Relaxed structures: P213 CoSi(100) on Cmc21 BaZnF4(010)

4 cells of CoSi(100) on 3 of BaZnF4(010), with [010] along [100]; the film is strained by −1.2% and −3.7% in the plane and +2.3% along its normal. The learned potential PET-MAD placed the film on the substrate, for up to three pairs of terminations. DFT then relaxed up to 6 Å on each side of the interface, with the rest of the substrate held and the rest of the film rigid, and the same atoms of each slab alone.

The interface (18 Ba, 48 Co, 72 F, 48 Si and 18 Zn atoms), relaxed in r2SCAN+rVV10:
204
Lattice="4.2128 0 0 0 17.294 0 0 0 48" pbc="T T F"
F 2.104 4.337 7.021
F 2.104 10.102 7.021
F 2.104 15.867 7.021
F 2.106 1.526 7.448
F 2.106 7.291 7.448
F 2.106 13.056 7.448
Ba 4.21 2.943 7.961
Ba 4.21 8.707 7.961
Ba 4.21 14.472 7.961
Zn 2.106 5.641 8.459
Zn 2.106 11.405 8.459
Zn 2.106 17.17 8.459
F 0.001 5.594 8.714
F 0.001 11.359 8.714
F 0.001 17.123 8.714
F 2.108 3.821 9.545
F 2.108 9.586 9.545
F 2.108 15.351 9.545
F 2.107 0.862 10.208
F 2.107 6.627 10.208
F 2.107 12.391 10.208
F 0.001 2.649 10.948
F 0.001 8.413 10.948
F 0.001 14.178 10.948
Zn 2.106 2.677 11.143
Zn 2.106 8.441 11.143
Zn 2.106 14.206 11.143
Ba 0 5.754 11.924
Ba 0 11.519 11.924
Ba 0 17.284 11.924
F 2.106 4.236 12.313
F 2.106 10.001 12.313
F 2.106 15.766 12.313
F 2.106 1.475 12.717
F 2.106 7.24 12.717
F 2.106 13.005 12.717
F 0 4.358 14.145
F 0 10.122 14.145
F 0 15.887 14.145
F 0 1.354 14.549
F 0 7.119 14.549
F 0 12.883 14.549
Ba 2.106 2.872 14.938
Ba 2.106 8.636 14.938
Ba 2.106 14.401 14.938
Zn 0 5.557 15.731
Zn 0 11.321 15.731
Zn 0 17.086 15.731
F 2.106 5.519 15.904
F 2.106 11.284 15.904
F 2.106 17.048 15.904
F 0 3.696 16.613
F 0 9.46 16.613
F 0 15.225 16.613
F 0 0.813 17.412
F 0 6.578 17.412
F 0 12.343 17.412
F 2.106 2.637 18.121
F 2.106 8.401 18.121
F 2.106 14.166 18.121
Zn 0 2.674 18.294
Zn 0 8.439 18.294
Zn 0 14.204 18.294
Ba 2.106 5.754 19.087
Ba 2.106 11.519 19.087
Ba 2.106 17.284 19.087
F 0 4.236 19.476
F 0 10.001 19.476
F 0 15.766 19.476
F 0 1.475 19.88
F 0 7.24 19.88
F 0 13.005 19.88
F 2.106 4.358 21.308
F 2.106 10.122 21.308
F 2.106 15.887 21.308
F 2.106 1.354 21.712
F 2.106 7.119 21.712
F 2.106 12.883 21.712
Ba 0 2.861 22.105
Ba 4.212 8.629 22.14
Ba 0 14.383 22.134
Zn 2.106 5.563 22.874
Zn 2.104 11.306 22.88
Zn 2.106 17.09 22.878
F 4.212 5.536 23.077
F 4.21 11.265 23.068
F 0 17.067 23.067
F 2.105 3.723 23.75
F 2.104 15.301 23.834
F 2.103 9.499 23.867
F 2.102 12.483 24.427
F 2.104 6.726 24.482
F 2.107 0.822 24.566
F 4.212 2.589 25.204
F 4.209 14.285 25.306
F 4.205 8.423 25.411
Zn 2.105 2.675 25.45
Zn 2.103 14.256 25.521
Zn 2.099 8.464 25.628
Ba 4.212 5.719 25.98
Ba 4.206 11.555 26.096
Ba 0.001 17.223 26.143
F 2.108 4.333 26.397
F 2.096 10.121 26.607
F 2.1 15.822 26.699
F 2.103 12.912 26.892
F 2.094 1.524 27.033
F 2.094 7.07 27.067
Co 2.011 1.909 29.13
Co 2.04 6.312 29.104
Co 2.056 10.576 29.187
Si 4.151 14.117 29.215
Co 2.046 14.958 29.178
Si 4.128 1.138 29.333
Si 4.149 5.457 29.267
Si 4.159 9.751 29.253
Si 2.083 4.11 29.79
Si 2.098 12.766 29.82
Si 2.104 8.441 29.907
Si 2.094 17.08 29.932
Co 4.178 11.929 30.046
Co 4.167 3.285 30.081
Co 4.184 7.601 30.102
Co 4.179 16.259 30.08
Co 0.859 5.422 31.341
Co 0.841 14.068 31.343
Co 0.845 1.114 31.383
Si 2.891 1.993 31.401
Si 2.902 6.295 31.384
Co 0.838 9.75 31.378
Si 2.903 10.62 31.38
Si 2.903 14.931 31.379
Si 0.812 3.316 32.229
Si 0.812 7.625 32.233
Si 0.813 11.95 32.207
Si 0.809 16.266 32.23
Co 2.951 4.185 32.272
Co 2.95 8.499 32.279
Co 2.954 12.821 32.263
Co 2.952 17.148 32.274
Si 0.018 1.14 33.64
Co 2.09 2.007 33.586
Si 0.021 5.463 33.633
Co 2.091 6.326 33.58
Si 0.02 9.789 33.633
Co 2.091 10.657 33.58
Si 0.021 14.105 33.629
Co 2.092 14.974 33.577
Co 4.195 3.259 34.509
Si 2.128 4.137 34.456
Co 4.195 7.582 34.509
Si 2.128 8.461 34.456
Co 4.195 11.906 34.509
Si 2.128 12.784 34.456
Co 4.195 16.229 34.509
Si 2.128 17.108 34.456
Co 0.848 1.098 35.813
Co 0.848 5.422 35.813
Co 0.848 9.745 35.813
Co 0.848 14.069 35.813
Si 2.914 1.978 35.867
Si 2.914 6.302 35.867
Si 2.914 10.625 35.867
Si 2.914 14.949 35.867
Si 0.807 3.307 36.685
Co 2.953 4.176 36.729
Si 0.807 7.63 36.685
Co 2.953 8.499 36.729
Si 0.807 11.954 36.685
Co 2.953 12.823 36.729
Si 0.807 16.277 36.685
Co 2.953 17.147 36.729
Co 2.081 2.02 38.004
Co 2.081 6.344 38.004
Co 2.081 10.667 38.004
Co 2.081 14.991 38.004
Si 0.01 1.143 38.09
Si 0.01 5.466 38.09
Si 0.01 9.79 38.09
Si 0.01 14.113 38.09
Co 4.194 3.26 38.907
Si 2.128 4.13 38.92
Co 4.194 7.584 38.907
Si 2.128 8.454 38.92
Co 4.194 11.907 38.907
Si 2.128 12.777 38.92
Co 4.194 16.231 38.907
Si 2.128 17.101 38.92
Co 0.853 1.147 40.195
Co 0.853 5.471 40.195
Co 0.853 9.794 40.195
Co 0.853 14.118 40.195
Si 2.931 2.009 40.462
Si 2.931 6.332 40.462
Si 2.931 10.655 40.462
Si 2.931 14.979 40.462
Co 2.978 4.162 41.045
Co 2.978 8.486 41.045
Co 2.978 12.809 41.045
Co 2.978 17.133 41.045
Si 0.872 3.339 41.118
Si 0.872 7.663 41.118
Si 0.872 11.986 41.118
Si 0.872 16.309 41.118

The strained slab of P213 CoSi(100) alone (48 Co and 48 Si atoms), relaxed in r2SCAN+rVV10:
96
Lattice="4.2128 0 0 0 17.294 0 0 0 25.6" pbc="T T F"
Si 4.139 1.139 6.833
Si 4.139 5.463 6.833
Si 4.139 9.786 6.833
Si 4.139 14.11 6.833
Co 2.033 1.964 6.879
Co 2.033 6.288 6.879
Co 2.033 10.611 6.879
Co 2.033 14.935 6.879
Si 2.088 4.126 7.484
Si 2.088 8.45 7.484
Si 2.088 12.773 7.484
Si 2.088 17.097 7.484
Co 4.164 3.277 7.718
Co 4.164 7.6 7.718
Co 4.164 11.924 7.718
Co 4.164 16.247 7.718
Co 0.819 1.071 9.004
Si 2.89 1.943 9.024
Co 0.82 5.395 9.004
Si 2.89 6.267 9.024
Co 0.819 9.718 9.004
Si 2.89 10.59 9.024
Co 0.819 14.042 9.004
Si 2.89 14.914 9.024
Si 0.798 3.275 9.855
Co 2.941 4.153 9.916
Si 0.798 7.599 9.855
Co 2.941 8.477 9.916
Si 0.798 11.922 9.855
Co 2.941 12.8 9.916
Si 0.798 16.246 9.855
Co 2.941 17.124 9.916
Co 2.078 1.982 11.22
Co 2.078 6.306 11.22
Co 2.078 10.629 11.22
Co 2.078 14.953 11.22
Si 0.01 1.114 11.271
Si 0.01 5.438 11.271
Si 0.01 9.761 11.271
Si 0.01 14.085 11.271
Co 4.182 3.233 12.149
Si 2.115 4.112 12.096
Co 4.182 7.557 12.149
Si 2.115 8.435 12.096
Co 4.182 11.88 12.149
Si 2.115 12.759 12.096
Co 4.182 16.204 12.149
Si 2.115 17.082 12.096
Co 0.835 1.073 13.453
Si 2.902 1.953 13.508
Co 0.835 5.397 13.453
Si 2.902 6.276 13.508
Co 0.835 9.72 13.453
Si 2.902 10.6 13.508
Co 0.835 14.044 13.453
Si 2.902 14.923 13.508
Si 0.794 3.282 14.325
Si 0.794 7.605 14.325
Si 0.794 11.929 14.325
Si 0.794 16.252 14.325
Co 2.94 4.151 14.369
Co 2.94 8.474 14.369
Co 2.94 12.798 14.369
Co 2.94 17.121 14.369
Co 2.068 1.995 15.644
Co 2.068 6.318 15.644
Co 2.068 10.642 15.644
Co 2.068 14.965 15.644
Si 4.21 1.118 15.73
Si 4.21 5.441 15.73
Si 4.21 9.764 15.73
Si 4.21 14.088 15.73
Co 4.181 3.235 16.547
Co 4.181 7.558 16.547
Co 4.181 11.882 16.547
Co 4.181 16.205 16.547
Si 2.115 4.105 16.56
Si 2.115 8.428 16.56
Si 2.115 12.752 16.56
Si 2.115 17.076 16.56
Co 0.84 1.122 17.835
Co 0.84 5.446 17.835
Co 0.84 9.769 17.835
Co 0.84 14.093 17.835
Si 2.918 1.983 18.102
Si 2.918 6.307 18.102
Si 2.918 10.63 18.102
Si 2.918 14.954 18.102
Co 2.965 4.137 18.685
Co 2.965 8.461 18.685
Co 2.965 12.784 18.685
Co 2.965 17.108 18.685
Si 0.86 3.314 18.758
Si 0.86 7.637 18.758
Si 0.86 11.961 18.758
Si 0.86 16.284 18.758
